Relaxed surfaces of Zr2MnGe2 (P4/mbm)

Miller indices refer to the conventional cell with roughly a = 6.8 Å, c = 3.9 Å. A slab's termination, or an adsorbate's site, needn't be the most stable one. Unless it was free, the lattice is the bulk crystal's, which may come from another functional.

A (201) slab (20 Ge, 10 Mn and 20 Zr atoms, net moment 26.8 μB), relaxed in r2SCAN:
50
Lattice="6.7655 0 0 0 10.3772 0 0 0 26.6155" pbc="T T F"
Ge 4.396 3.69 7.38
Ge 5.752 8.879 7.38
Zr 4.535 0.873 7.89
Zr 5.613 6.062 7.89
Mn 6.718 3.337 8.494
Mn 3.43 8.526 8.494
Zr 1.169 0.157 8.605
Ge 2.443 2.561 8.61
Zr 2.214 5.346 8.605
Ge 0.94 7.749 8.61
Ge 5.871 1.411 10.106
Ge 4.277 6.6 10.106
Zr 4.5 3.742 10.347
Zr 5.648 8.93 10.347
Mn 3.373 0.768 10.666
Mn 0.01 5.957 10.666
Zr 1.209 3.035 11.127
Zr 2.174 8.223 11.127
Ge 0.91 0.224 11.422
Ge 2.472 5.413 11.422
Ge 5.884 4.343 12.619
Ge 4.265 9.532 12.619
Zr 5.599 1.504 12.916
Zr 4.549 6.692 12.916
Mn 3.383 3.761 13.308
Mn 0 8.95 13.308
Zr 2.216 0.829 13.699
Zr 1.166 6.018 13.699
Ge 0.882 3.179 13.996
Ge 2.501 8.367 13.996
Ge 4.293 2.109 15.193
Ge 5.855 7.297 15.193
Zr 5.556 4.487 15.489
Zr 4.592 9.676 15.489
Mn 6.756 1.565 15.949
Mn 3.393 6.754 15.949
Zr 2.266 3.78 16.268
Zr 1.117 8.969 16.268
Ge 2.489 0.922 16.51
Ge 0.894 6.111 16.51
Zr 4.552 2.176 18.01
Ge 4.323 4.961 18.005
Zr 5.597 7.364 18.01
Ge 5.826 10.15 18.005
Mn 0.048 4.184 18.121
Mn 3.335 9.373 18.121
Zr 1.152 1.46 18.726
Zr 2.231 6.649 18.726
Ge 2.37 3.832 19.235
Ge 1.013 9.02 19.235

A (211) slab (20 Ge, 10 Mn and 20 Zr atoms, net moment 28.5 μB), relaxed in r2SCAN with the first 17 atoms held:
50
Lattice="7.8263 0 0 3.8708 9.5937 0 0 0 26.2068" pbc="T T F"
Mn 9.719 7.234 11.512
Zr 3.892 4.883 12.297
Ge 5.59 9.389 12.394
Ge 4.643 2.125 12.462
Zr 6.774 0.459 12.668
Mn 6.795 3.643 12.711
Zr 6.816 6.827 12.754
Ge 8.947 5.16 12.959
Ge 4.045 7.491 13.028
Zr 1.872 2.403 13.125
Mn 3.871 0.052 13.91
Zr 9.74 7.294 14.695
Ge 7.568 2.206 14.792
Ge 2.666 4.537 14.861
Zr 4.796 2.87 15.066
Mn 4.817 6.054 15.109
Zr 4.838 9.238 15.152
Ge 9.627 4.587 7.497
Ge 4.584 7.001 7.474
Zr 0.039 0.074 7.696
Ge 5.005 0.266 7.936
Zr 2.849 2.021 8.025
Zr 6.76 5.343 7.969
Ge 8.01 2.758 8.109
Mn 6.613 8.588 8.176
Zr 9.712 7.17 8.388
Mn 3.818 4.939 9.131
Zr 5.866 2.451 9.753
Ge 7.561 6.985 10.039
Ge 10.426 9.326 10.067
Mn 0.922 1.252 10.324
Zr 8.782 4.42 10.346
Zr 4.762 7.636 10.262
Ge 3.107 2.774 10.559
Ge 5.998 5.059 10.625
Zr 3.849 0.011 10.73
Ge 7.011 7.549 15.343
Ge 6 0.304 15.373
Zr 7.681 4.833 15.508
Mn 1.828 2.487 16.466
Zr 3.85 0.108 17.025
Mn 10.84 8.315 17.248
Ge 5.628 4.498 17.4
Zr 2.969 5.299 17.391
Zr 6.797 1.889 17.488
Ge 8.593 7.008 17.562
Zr 5.715 7.22 17.71
Ge 3.978 2.674 17.925
Ge 1.178 0.297 17.96
Mn 8.136 4.482 18.225

A (100) slab (16 Ge, 8 Mn and 16 Zr atoms, net moment 26.2 μB), relaxed in r2SCAN:
40
Lattice="3.9343 0 0 0 13.531 0 0 0 28.531" pbc="T T F"
Mn 0 10.168 7.66
Ge 0 12.738 8.323
Ge 0 6.091 8.452
Zr 1.967 7.913 8.703
Zr 1.967 0.961 8.788
Zr 1.967 4.659 9.677
Zr 1.967 11.343 9.678
Ge 0 2.511 9.848
Ge 0 9.199 10.071
Mn 0 13.515 10.894
Mn 0 6.77 10.955
Ge 0 4.261 11.714
Ge 0 11.047 11.779
Zr 1.967 2.196 11.977
Zr 1.967 8.997 12.094
Zr 1.967 5.588 13.078
Zr 1.967 12.335 13.138
Ge 0 0.894 13.347
Ge 0 7.659 13.387
Mn 0 3.382 14.231
Mn 0 10.149 14.3
Ge 0 5.872 15.144
Ge 0 12.637 15.184
Zr 1.967 1.196 15.393
Zr 1.967 7.943 15.453
Zr 1.967 4.534 16.437
Zr 1.967 11.335 16.554
Ge 0 2.484 16.752
Ge 0 9.27 16.817
Mn 0 0.016 17.637
Mn 0 6.761 17.576
Ge 0 4.332 18.46
Ge 0 11.02 18.683
Zr 1.967 2.188 18.853
Zr 1.967 8.872 18.854
Zr 1.967 12.57 19.743
Zr 1.967 5.618 19.828
Ge 0 7.44 20.079
Ge 0 0.793 20.208
Mn 0 3.363 20.871

A (221) slab (24 Ge, 12 Mn and 24 Zr atoms, net moment 35.4 μB), relaxed in r2SCAN:
60
Lattice="9.5679 0 0 4.7839 9.2087 0 0 0 27.2632" pbc="T T F"
Ge 12.136 7.286 7.384
Zr 8.763 0.326 7.792
Zr 2.463 4.734 8.275
Ge 1.148 2.161 8.388
Ge 3.715 2.076 8.455
Mn 9.714 6.837 8.614
Mn 4.749 6.931 8.767
Zr 7.104 8.893 8.942
Ge 7.195 6.11 9.108
Ge 7.111 1.598 9.44
Zr 5.476 3.845 9.603
Zr 8.841 3.782 9.585
Zr 11.977 8.085 10.156
Mn 4.783 0.923 10.541
Mn 9.546 0.927 10.573
Ge 10.695 5.476 10.619
Ge 3.648 5.5 10.663
Zr 2.385 2.948 10.954
Ge 2.383 0.31 11.529
Zr 8.812 7.179 11.516
Ge 7.191 4.867 11.6
Zr 5.556 7.164 11.582
Zr 7.184 2.184 12.179
Mn 4.798 4.244 12.618
Mn 9.555 4.218 12.595
Ge 13.212 8.848 12.605
Ge 10.685 8.857 12.613
Zr 11.933 6.319 13.026
Zr 0.741 1.295 13.639
Zr 4.043 1.334 13.624
Ge 2.379 3.655 13.585
Ge 7.189 8.183 13.678
Zr 7.203 5.519 14.237
Ge 8.451 2.981 14.65
Mn 4.77 7.594 14.645
Ge 5.923 2.99 14.659
Mn 9.581 7.62 14.668
Zr 7.168 0.445 15.084
Ge 2.401 2.32 15.734
Zr 4.011 4.674 15.681
Zr 10.324 4.659 15.747
Ge 11.945 6.971 15.663
Zr 7.183 8.89 16.309
Ge 5.92 6.338 16.6
Ge 8.44 6.362 16.644
Mn 4.806 1.702 16.69
Mn 9.569 1.707 16.722
Zr 7.158 3.753 17.107
Zr 13.66 7.993 17.66
Zr 10.295 8.056 17.678
Ge 7.241 1.031 17.823
Ge 11.941 5.728 18.155
Zr 2.464 2.945 18.321
Mn 4.819 4.907 18.497
Mn 9.421 5.001 18.649
Ge 1.069 0.554 18.808
Ge 3.636 0.468 18.876
Zr 7.104 7.104 18.988
Zr 5.589 2.303 19.471
Ge 7 4.552 19.88

A (310) slab (20 Ge, 10 Mn and 20 Zr atoms, net moment 32.2 μB), relaxed in r2SCAN:
50
Lattice="3.9343 0 0 0 21.3944 0 0 0 24.5665" pbc="T T F"
Ge 0 19.122 7.626
Zr 1.967 12.735 7.741
Ge 0 1.611 7.839
Ge 0 6.962 7.937
Zr 1.967 8.822 7.873
Mn 0 4.284 8.099
Ge 0 10.741 8.147
Mn 0 14.949 8.167
Zr 1.967 20.934 8.247
Zr 1.967 17.451 8.42
Zr 1.967 2.532 9.736
Zr 1.967 6.074 9.686
Ge 0 12.85 9.706
Ge 0 0.507 10.117
Mn 0 8.535 10.123
Ge 0 16.654 10.136
Mn 0 19.263 10.209
Zr 1.967 10.971 10.428
Zr 1.967 14.557 10.542
Ge 0 4.178 10.708
Ge 0 6.446 11.757
Zr 1.967 21.104 11.843
Zr 1.967 17.55 11.987
Ge 0 10.187 12.156
Mn 0 2.139 12.283
Mn 0 12.837 12.283
Ge 0 15.487 12.411
Zr 1.967 8.124 12.58
Zr 1.967 4.569 12.724
Ge 0 19.227 12.809
Ge 0 0.101 13.859
Zr 1.967 11.116 14.025
Zr 1.967 14.702 14.138
Ge 0 3.772 14.45
Mn 0 6.41 14.358
Ge 0 9.019 14.431
Mn 0 17.139 14.443
Zr 1.967 1.747 14.831
Ge 0 12.824 14.86
Zr 1.967 19.599 14.88
Zr 1.967 8.222 16.146
Zr 1.967 4.739 16.32
Mn 0 10.724 16.399
Ge 0 14.933 16.42
Mn 0 21.389 16.467
Ge 0 18.711 16.63
Ge 0 2.668 16.728
Zr 1.967 16.852 16.694
Zr 1.967 12.938 16.826
Ge 0 6.551 16.941

A (210) slab (32 Ge, 16 Mn and 32 Zr atoms, net moment 49 μB), relaxed in r2SCAN:
80
Lattice="3.9343 0 0 0 30.2562 0 0 0 27.2109" pbc="T T F"
Zr 1.967 4.771 7.532
Zr 1.967 0.977 7.645
Mn 0 2.966 7.886
Zr 1.967 12.006 8.322
Zr 1.967 27.259 8.261
Ge 0 29.201 8.334
Ge 0 25.427 8.552
Ge 0 10.184 8.71
Ge 0 13.802 8.677
Mn 0 22.77 9.067
Mn 0 7.575 9.207
Ge 0 20.076 9.187
Ge 0 4.99 9.402
Ge 0 16.251 9.469
Ge 0 1.164 9.633
Zr 1.967 18.093 9.87
Zr 1.967 2.963 10.211
Zr 1.967 24.763 10.398
Zr 1.967 14.59 10.529
Mn 0 27.269 10.543
Zr 1.967 9.57 10.572
Zr 1.967 29.679 10.569
Mn 0 12.04 10.67
Zr 1.967 21.239 10.936
Zr 1.967 6.094 11.15
Ge 0 19.277 11.6
Ge 0 23.011 11.659
Ge 0 7.848 11.843
Ge 0 4.163 11.88
Mn 0 16.641 12.048
Mn 0 1.52 12.198
Ge 0 14.001 12.387
Ge 0 25.419 12.397
Ge 0 29.152 12.401
Ge 0 10.245 12.564
Zr 1.967 12.029 13.137
Zr 1.967 27.164 13.097
Zr 1.967 18.705 13.414
Mn 0 21.179 13.497
Zr 1.967 3.549 13.641
Zr 1.967 23.681 13.57
Mn 0 6.051 13.714
Zr 1.967 8.525 13.797
Zr 1.967 0.067 14.114
Zr 1.967 15.201 14.074
Ge 0 16.986 14.647
Ge 0 1.812 14.814
Ge 0 13.229 14.824
Ge 0 28.335 14.81
Mn 0 25.711 15.013
Mn 0 10.589 15.163
Ge 0 23.068 15.331
Ge 0 19.382 15.368
Ge 0 4.219 15.552
Ge 0 7.953 15.611
Zr 1.967 21.137 16.06
Zr 1.967 5.991 16.275
Mn 0 15.191 16.541
Zr 1.967 17.66 16.639
Zr 1.967 27.808 16.641
Zr 1.967 12.641 16.682
Mn 0 30.218 16.668
Zr 1.967 2.468 16.813
Zr 1.967 24.268 16.999
Zr 1.967 9.137 17.341
Ge 0 26.067 17.578
Ge 0 10.979 17.742
Ge 0 22.241 17.809
Ge 0 7.155 18.024
Mn 0 19.656 18.004
Mn 0 4.461 18.144
Ge 0 13.429 18.534
Ge 0 17.046 18.501
Ge 0 1.804 18.659
Zr 1.967 15.224 18.889
Ge 0 28.286 18.877
Zr 1.967 30.227 18.95
Mn 0 24.264 19.325
Zr 1.967 26.254 19.566
Zr 1.967 22.46 19.678

A (111) slab (32 Ge, 16 Mn and 32 Zr atoms, net moment 43.8 μB), relaxed in r2SCAN:
80
Lattice="7.8263 0 0 3.8708 15.1445 0 0 0 27.1547" pbc="T T F"
Ge 3.528 1.84 7.519
Ge 5.913 15.082 7.501
Zr 0.833 2.417 8.123
Ge 4.395 11.594 8.144
Ge 6.506 4.142 8.157
Zr 6.529 10.018 8.177
Zr 3.9 14.227 9.031
Mn 5.725 1.699 9.1
Zr 3.816 4.018 9.055
Zr 5.856 6.646 9.096
Zr 9.66 11.563 9.071
Mn 6.602 12.964 9.1
Mn 8.568 5.398 9.303
Mn 3.722 9.286 9.327
Ge 3.018 6.742 9.41
Ge 8.917 14.274 9.455
Zr 2.894 0.781 10.129
Zr 8.718 8.379 10.081
Ge 7.942 1.322 10.561
Ge 1.688 3.312 10.6
Ge 5.987 8.886 10.601
Ge 7.517 10.913 10.556
Zr 6.708 3.864 11.022
Zr 4.761 11.468 11.008
Ge 4.576 5.536 11.32
Ge 10.426 13.105 11.294
Zr 5.831 0.575 12.033
Mn 3.878 3.061 12.03
Mn 6.822 6.81 11.99
Mn 9.757 10.594 11.962
Zr 7.72 13.142 12.021
Mn 4.813 14.426 12.036
Zr 1.867 5.559 12.071
Zr 3.874 8.135 12.072
Ge 3.086 0.638 12.795
Ge 8.945 8.205 12.762
Zr 6.824 9.856 13.117
Zr 0.953 2.282 13.151
Ge 6.008 2.803 13.581
Ge 7.557 4.813 13.584
Ge 4.055 10.397 13.571
Ge 5.604 12.407 13.574
Zr 4.788 5.354 14.038
Zr 10.66 12.928 14.004
Ge 2.667 7.005 14.393
Ge 8.527 14.572 14.36
Mn 6.799 0.784 15.118
Zr 3.892 2.068 15.134
Zr 7.738 7.075 15.083
Zr 9.746 9.651 15.083
Mn 7.734 12.148 15.125
Zr 5.781 14.635 15.122
Mn 1.855 4.616 15.193
Mn 4.79 8.4 15.165
Ge 7.036 9.674 15.835
Ge 1.186 2.105 15.861
Zr 6.851 3.741 16.147
Zr 4.905 11.346 16.133
Ge 4.095 4.297 16.598
Ge 5.625 6.324 16.554
Ge 9.924 11.898 16.555
Ge 3.67 13.888 16.594
Zr 8.718 14.429 17.026
Zr 2.894 6.831 17.074
Ge 2.695 0.936 17.699
Ge 8.595 8.468 17.745
Mn 7.891 5.924 17.827
Mn 3.044 9.812 17.852
Zr 7.712 0.983 18.124
Mn 5.011 2.246 18.055
Zr 1.953 3.647 18.084
Zr 5.756 8.564 18.059
Zr 7.796 11.192 18.1
Mn 5.887 13.511 18.055
Ge 7.217 3.615 19.011
Zr 5.084 5.192 18.977
Ge 5.106 11.068 18.998
Zr 10.779 12.792 19.032
Ge 8.084 13.37 19.636
Ge 5.699 0.128 19.653

A (301) slab (24 Ge, 12 Mn and 24 Zr atoms, net moment 33.4 μB), relaxed in r2SCAN with the first 25 atoms held:
60
Lattice="6.7655 0 0 0 13.6043 0 0 0 26.7041" pbc="T T F"
Ge 2.489 9.795 11.21
Zr 5.598 2.857 11.448
Mn 3.383 5.144 11.413
Zr 1.168 7.432 11.378
Ge 4.277 0.493 11.616
Ge 0.894 4.7 12.189
Mn 0 0.049 12.391
Zr 2.215 2.336 12.356
Zr 4.551 11.366 12.426
Ge 5.872 9.002 12.594
Ge 2.489 13.209 13.167
Zr 1.168 10.845 13.335
Zr 5.598 6.27 13.405
Mn 3.383 8.558 13.37
Ge 4.277 3.907 13.572
Ge 0.894 8.113 14.145
Mn 0 3.462 14.348
Zr 2.215 5.75 14.313
Zr 4.551 1.175 14.383
Ge 5.872 12.415 14.551
Ge 2.489 3.017 15.123
Zr 1.168 0.654 15.291
Mn 3.383 11.971 15.326
Zr 5.598 9.683 15.361
Ge 4.277 7.32 15.529
Ge 4.375 7.312 7.606
Zr 5.615 9.717 7.699
Mn 3.343 11.998 7.687
Ge 0.776 11.548 8.125
Ge 5.766 2.224 8.549
Zr 2.195 9.211 8.465
Zr 4.509 4.636 8.632
Mn 6.711 7.19 8.725
Ge 2.431 6.446 9.037
Zr 5.654 13.101 9.422
Zr 1.158 4.064 9.455
Mn 3.406 1.941 9.595
Ge 4.29 10.725 9.734
Ge 0.88 1.353 10.11
Mn 0.009 10.175 10.407
Zr 2.152 12.532 10.363
Zr 4.493 7.949 10.489
Ge 5.867 5.615 10.67
Ge 0.905 11.504 16.065
Mn 0.014 6.942 16.296
Zr 2.267 9.157 16.258
Zr 4.611 4.606 16.387
Ge 5.874 2.168 16.628
Mn 3.37 1.484 17.073
Ge 2.514 6.348 17.117
Zr 1.088 3.997 17.25
Zr 5.621 13.062 17.287
Ge 4.339 10.687 17.686
Mn 0.058 9.987 18.004
Zr 2.265 12.496 18.102
Ge 1.027 1.31 18.184
Zr 4.61 7.925 18.228
Ge 6.053 5.623 18.497
Zr 1.063 7.541 18.996
Ge 2.416 9.838 19.144

A (211) slab (40 Ge, 20 Mn and 40 Zr atoms, net moment 57 μB), relaxed in r2SCAN:
100
Lattice="10.3452 0 0 4.4886 14.5156 0 0 0 26.992" pbc="T T F"
Mn 0.233 0.504 7.996
Ge 3.778 2.89 8.235
Ge 10.836 4.615 8.265
Ge 11.196 10.162 8.259
Ge 7.96 11.813 8.273
Zr 5.985 4.533 8.47
Zr 13.439 11.759 8.487
Ge 8.062 -0.001 8.641
Zr 3.138 0.238 8.719
Ge 5.096 7.247 8.716
Zr 8.827 2.674 8.82
Ge 8.539 5.429 8.844
Zr 10.482 7.536 8.75
Zr 5.937 9.901 8.798
Ge 5.649 12.674 8.831
Mn 6.01 1.613 8.968
Mn 3.079 8.863 8.967
Zr 2.916 5.44 9.182
Zr 10.377 12.73 9.167
Mn 1.491 2.675 9.717
Mn 9.012 10.09 9.925
Zr 7.451 7.26 10.523
Zr 4.569 14.476 10.708
Ge 4.902 0.113 10.847
Ge 5.194 5.602 10.847
Ge 12.294 7.382 10.832
Ge 12.636 12.846 10.852
Zr 4.435 2.969 11.032
Mn 7.436 4.129 11.08
Zr 10.374 5.284 11.111
Zr 11.848 10.214 11.052
Mn 4.483 11.363 11.075
Zr 7.453 12.549 11.122
Ge 6.734 9.941 11.328
Ge 2.55 0.858 11.408
Ge 9.65 2.675 11.363
Ge 9.915 8.111 11.415
Zr 7.383 0.946 11.512
Zr 4.439 8.215 11.513
Mn 3 5.484 12.301
Mn 10.421 12.721 12.309
Zr 1.569 2.743 13.073
Zr 8.98 10.016 13.102
Ge 6.367 2.85 13.162
Ge 6.713 8.264 13.225
Ge 3.439 10.106 13.169
Ge 9.628 1.019 13.271
Zr 5.967 5.669 13.429
Zr 13.392 12.923 13.447
Mn 8.898 6.814 13.478
Zr 11.852 8.016 13.545
Mn 6 14.126 13.514
Zr 4.443 0.755 13.563
Ge 11.127 5.405 13.721
Ge 4.042 3.574 13.83
Ge 11.459 10.834 13.823
Ge 8.185 12.676 13.767
Zr 8.84 3.681 13.919
Zr 5.917 10.923 13.89
Mn 7.409 0.94 14.691
Mn 4.477 8.219 14.683
Zr 3.027 5.478 15.48
Zr 10.459 12.725 15.479
Ge 11.104 3.749 15.629
Ge 7.86 5.566 15.584
Ge 4.983 12.828 15.577
Ge 8.164 10.998 15.664
Zr 10.381 1.14 15.881
Mn 2.973 2.294 15.912
Zr 7.444 8.39 15.87
Mn 10.414 9.577 15.917
Zr 13.395 10.725 15.94
Zr 5.974 3.455 15.96
Ge 5.216 0.822 16.145
Ge 5.507 6.31 16.145
Ge 12.607 8.093 16.14
Ge 12.949 13.558 16.16
Zr 10.329 6.464 16.284
Zr 7.447 13.679 16.469
Mn 5.886 10.849 17.067
Mn 8.918 3.748 17.275
Zr 7.494 0.984 17.81
Zr 4.521 8.21 17.825
Mn 4.399 4.811 18.024
Mn 11.819 12.077 18.025
Ge 1.87 0.995 18.148
Zr 1.583 3.75 18.172
Ge 9.249 8.265 18.161
Zr 8.961 11.039 18.194
Zr 4.416 13.403 18.242
Zr 7.272 6.186 18.273
Ge 9.802 13.693 18.276
Ge 2.348 6.425 18.351
Zr 4.424 1.891 18.522
Zr 11.804 9.18 18.505
Ge 9.918 1.809 18.727
Ge 6.938 9.126 18.719
Ge 3.702 10.777 18.733
Ge 6.631 3.534 18.757
Mn 10.176 5.92 18.996
